Relaxed surfaces of MnTaW6Se16 (Amm2)

Miller indices refer to the conventional cell with roughly a = 13.7 Å, b = 6.6 Å, c = 11.5 Å. A slab's termination, or an adsorbate's site, needn't be the most stable one. Unless it was free, the lattice is the bulk crystal's, which may come from another functional.

A (100) slab (2 Mn, 32 Se, 2 Ta and 12 W atoms), relaxed in r2SCAN with the first 16 atoms held:
48
Lattice="6.6698 0 0 -0.024 11.5299 0 0 0 25.0388" pbc="T T F"
Se 4.935 4.839 10.722
Se 1.588 10.604 10.722
Se 3.354 1.91 10.784
Se 6.644 1.873 10.755
Se 1.691 4.849 10.763
Se 3.297 7.638 10.755
Se 0.007 7.675 10.784
Se 5.014 10.614 10.763
Se 0 -0.001 14.278
Se 1.661 2.881 14.277
Se 4.997 2.882 14.277
Se -0.012 5.763 14.277
Se 3.323 5.764 14.278
Se 1.65 8.647 14.277
Se 4.984 8.646 14.277
Se 3.311 11.528 14.277
Se 3.355 1.91 7.449
Se 0.008 7.675 7.449
Se 6.644 1.873 7.481
Se 1.691 4.849 7.472
Se 4.935 4.839 7.514
Se 3.297 7.638 7.481
Se 1.588 10.604 7.514
Se 5.014 10.614 7.472
Ta 1.649 2.897 9.117
W 4.997 2.887 9.118
W -0.007 5.762 9.117
Mn 3.304 5.763 9.116
W 1.65 8.652 9.118
Ta 4.972 8.662 9.117
W 3.316 11.527 9.117
Mn 6.627 11.528 9.116
W 3.331 1.921 15.932
W 6.665 1.921 15.933
W 1.657 4.804 15.933
W 4.991 4.804 15.934
W -0.016 7.686 15.932
W 3.318 7.686 15.933
W 1.644 10.569 15.934
W 4.98 10.569 15.933
Se 0 -0.001 17.588
Se 3.335 -0.001 17.588
Se 1.662 2.881 17.587
Se 4.996 2.881 17.588
Se -0.012 5.764 17.588
Se 3.323 5.764 17.588
Se 1.649 8.646 17.588
Se 4.985 8.646 17.587
